Relaxed structures: Pm-3m ScPt(110) on Fm-3m ScAs(100)

6 cells of ScPt(110) on 6 of ScAs(100), with [1-12] along [011]; the film is strained by +2.1% and −3.8% in the plane and +1.3% along its normal. The learned potential PET-MAD placed the film on the substrate, for up to three pairs of terminations. DFT then relaxed up to 6 Å on each side of the interface, with the rest of the substrate held and the rest of the film rigid, and the same atoms of each slab alone.

The interface (30 As, 30 Pt and 60 Sc atoms), relaxed in r2SCAN+rVV10:
120
Lattice="7.7361 0 0 0 11.6041 0 0 0 35.84" pbc="T T F"
As 1.936 1.936 6.511
As 5.804 1.936 6.511
As 1.936 5.804 6.511
As 5.804 5.804 6.511
As 1.936 9.672 6.511
As 5.804 9.672 6.511
Sc 3.866 0.005 6.691
Sc 7.734 0.005 6.691
Sc 3.866 3.873 6.691
Sc 7.734 3.873 6.691
Sc 3.866 7.741 6.691
Sc 7.734 7.741 6.691
As 3.867 0.001 9.33
As 7.735 0.001 9.33
Sc 1.934 1.936 9.309
Sc 5.802 1.936 9.309
As 3.867 3.869 9.33
As 7.735 3.869 9.33
Sc 1.934 5.804 9.309
Sc 5.802 5.804 9.309
As 3.867 7.737 9.33
As 7.735 7.737 9.33
Sc 1.934 9.672 9.309
Sc 5.802 9.672 9.309
Sc 0 0 12.048
Sc 3.868 0 12.048
As 1.934 1.934 12.048
As 5.802 1.934 12.048
Sc 0 3.868 12.048
Sc 3.868 3.868 12.048
As 1.934 5.802 12.048
As 5.802 5.802 12.048
Sc 0 7.736 12.048
Sc 3.868 7.736 12.048
As 1.934 9.67 12.048
As 5.802 9.67 12.048
Sc 1.936 1.935 14.691
As 3.86 3.889 14.733
As 0.011 11.585 14.732
Sc 5.803 1.935 14.771
As 7.723 3.875 14.804
Sc 1.905 5.814 14.758
Sc 5.809 5.796 14.766
As 0.001 7.746 14.8
As 3.871 7.726 14.8
Sc 1.966 9.659 14.757
Sc 5.798 9.676 14.766
As 3.883 11.598 14.801
As 1.937 1.934 17.343
Sc 3.73 3.876 17.295
Sc 0.142 11.596 17.29
Sc 3.954 7.705 17.434
Sc 7.659 7.772 17.436
Sc 3.9 0.077 17.494
Sc 7.712 3.79 17.498
As 5.805 1.933 17.713
As 5.742 5.709 17.712
As 5.868 9.764 17.7
As 1.823 5.86 17.808
As 2.053 9.616 17.804
Sc 1.95 1.943 19.971
Sc 6.814 0.163 20.092
Sc 4.827 3.727 20.085
Pt 2.255 4.727 20.081
Sc 7.254 5.831 20.088
Sc 1.948 7.743 20.056
Sc 4.386 9.654 20.089
Pt 1.648 10.763 20.075
Pt 4.616 6.703 20.154
Pt 7.024 8.793 20.156
Pt 4.317 0.877 20.326
Pt 7.32 3.009 20.338
Pt 0.613 0.936 22.33
Pt 3.3 2.937 22.323
Pt 5.894 4.91 22.395
Sc 3.309 5.796 22.368
Pt 0.754 6.737 22.378
Sc 5.826 7.744 22.367
Pt 3.165 8.731 22.378
Sc 0.607 9.691 22.368
Pt 5.76 10.568 22.396
Sc 5.822 1.943 22.499
Sc 0.76 3.901 22.454
Sc 3.155 11.587 22.45
Sc 7.101 0.025 24.738
Pt 4.522 0.992 24.738
Sc 1.943 1.959 24.738
Pt 7.101 2.926 24.738
Sc 4.522 3.893 24.738
Pt 1.943 4.86 24.738
Sc 7.101 5.827 24.738
Pt 4.522 6.794 24.738
Sc 1.943 7.761 24.738
Pt 7.101 8.728 24.738
Sc 4.522 9.695 24.738
Pt 1.943 10.662 24.738
Sc 3.239 0.017 27.05
Pt 0.66 0.981 27.104
Sc 5.817 1.951 27.05
Pt 3.238 2.914 27.104
Sc 0.66 3.885 27.05
Pt 5.817 4.848 27.104
Sc 3.239 5.819 27.05
Pt 0.66 6.782 27.104
Sc 5.817 7.753 27.05
Pt 3.238 8.717 27.104
Sc 0.66 9.687 27.05
Pt 5.817 10.651 27.104
Pt 4.526 0.984 29.172
Pt 7.104 2.918 29.172
Pt 1.947 4.852 29.172
Pt 4.526 6.786 29.172
Pt 7.104 8.72 29.172
Pt 1.947 10.654 29.172
Sc 7.106 0.018 29.422
Sc 1.949 1.952 29.422
Sc 4.528 3.886 29.422
Sc 7.106 5.82 29.422
Sc 1.949 7.754 29.422
Sc 4.528 9.688 29.422

The strained slab of Pm-3m ScPt(110) alone (30 Pt and 30 Sc atoms), relaxed in r2SCAN+rVV10:
60
Lattice="7.7361 0 0 0 11.6041 0 0 0 22.4" pbc="T T F"
Sc 7.074 0.079 6.516
Sc 1.916 2.013 6.516
Sc 4.495 3.947 6.516
Sc 7.074 5.881 6.516
Sc 1.916 7.815 6.516
Sc 4.495 9.749 6.516
Pt 4.492 1.045 6.767
Pt 7.071 2.979 6.767
Pt 1.914 4.913 6.767
Pt 4.492 6.847 6.767
Pt 7.071 8.781 6.767
Pt 1.914 10.715 6.767
Pt 0.627 1.044 8.83
Pt 3.205 2.978 8.83
Pt 5.784 4.912 8.83
Pt 0.627 6.846 8.83
Pt 3.205 8.78 8.83
Pt 5.784 10.714 8.83
Sc 3.206 0.078 8.89
Sc 5.784 2.012 8.89
Sc 0.627 3.946 8.89
Sc 3.206 5.88 8.89
Sc 5.784 7.814 8.89
Sc 0.627 9.748 8.89
Sc 7.07 0.084 11.201
Pt 4.491 1.051 11.201
Sc 1.912 2.018 11.201
Pt 7.07 2.985 11.201
Sc 4.491 3.952 11.201
Pt 1.912 4.919 11.201
Sc 7.07 5.886 11.201
Pt 4.491 6.853 11.201
Sc 1.912 7.82 11.201
Pt 7.07 8.787 11.201
Sc 4.491 9.754 11.201
Pt 1.912 10.721 11.201
Sc 3.208 0.076 13.513
Sc 5.787 2.01 13.513
Sc 0.629 3.944 13.513
Sc 3.208 5.878 13.513
Sc 5.787 7.812 13.513
Sc 0.629 9.746 13.513
Pt 0.629 1.039 13.566
Pt 3.208 2.973 13.566
Pt 5.786 4.907 13.566
Pt 0.629 6.841 13.566
Pt 3.208 8.775 13.566
Pt 5.786 10.71 13.566
Pt 4.495 1.043 15.634
Pt 7.074 2.977 15.634
Pt 1.916 4.911 15.634
Pt 4.495 6.845 15.634
Pt 7.074 8.779 15.634
Pt 1.916 10.713 15.634
Sc 7.076 0.077 15.884
Sc 1.918 2.011 15.884
Sc 4.497 3.945 15.884
Sc 7.076 5.879 15.884
Sc 1.918 7.813 15.884
Sc 4.497 9.747 15.884
